Relaxed crystal structures

CsBr (Pm-3m), relaxed in r2SCAN+rVV10:
{"group": "Pm-3m", "cell": {"a": 4.261}, "sites": [["Cs", "1a", 0, 0, 0], ["Br", "1b", 0.5, 0.5, 0.5]]}

Cs2Pt (P63/mmc), relaxed in r2SCAN+rVV10:
{"group": "P6_3/mmc", "cell": {"a": 5.714, "c": 7.646}, "sites": [["Cs", "2a", 0, 0, 0], ["Cs", "2d", "1/3", "2/3", 0.75], ["Pt", "2c", "1/3", "2/3", 0.25]]}

CsKPt (P63/mmc), relaxed in r2SCAN+rVV10:
{"group": "P6_3/mmc", "cell": {"a": 5.485, "c": 7.431}, "sites": [["Cs", "2a", 0, 0, 0], ["K", "2d", "1/3", "2/3", 0.75], ["Pt", "2c", "1/3", "2/3", 0.25]]}

CsKPt (P63/mmc), relaxed in r2SCAN+rVV10:
{"group": "P6_3/mmc", "cell": {"a": 5.552, "c": 7.312}, "sites": [["K", "2a", 0, 0, 0], ["Cs", "2d", "1/3", "2/3", 0.75], ["Pt", "2c", "1/3", "2/3", 0.25]]}

Cs2Pt (Pnma), relaxed in r2SCAN+rVV10:
{"group": "Pnma", "cell": {"a": 8.333, "b": 5.337, "c": 10.172}, "sites": [["Pt", "4c", 0.2476, 0.25, 0.11], ["Cs", "4c", 0.1546, 0.25, 0.4275], ["Cs", "4c", 0.0255, 0.25, 0.8202]]}

CsTaAs2 (I-42d), relaxed in r2SCAN+rVV10:
{"group": "I-42d", "cell": {"a": 7.516, "c": 10.44}, "sites": [["Ta", "4a", 0, 0, 0], ["Cs", "4b", 0, 0, 0.5], ["As", "8d", 0.1066, 0.25, 0.125]]}

CsAuBr2 (I4/mcm), relaxed in r2SCAN+rVV10:
{"group": "I4/mcm", "cell": {"a": 8.227, "c": 8.679}, "sites": [["Cs", "4a", 0, 0, 0.25], ["Au", "4d", 0, 0.5, 0], ["Br", "8h", 0.2073, 0.7073, 0]]}

CsLaTe2 (R-3m), relaxed in r2SCAN+rVV10:
{"group": "R-3m", "cell": {"a": 4.729, "c": 26.559}, "sites": [["Cs", "3a", 0, 0, 0], ["La", "3b", 0, 0, 0.5], ["Te", "6c", 0, 0, 0.2329]]}
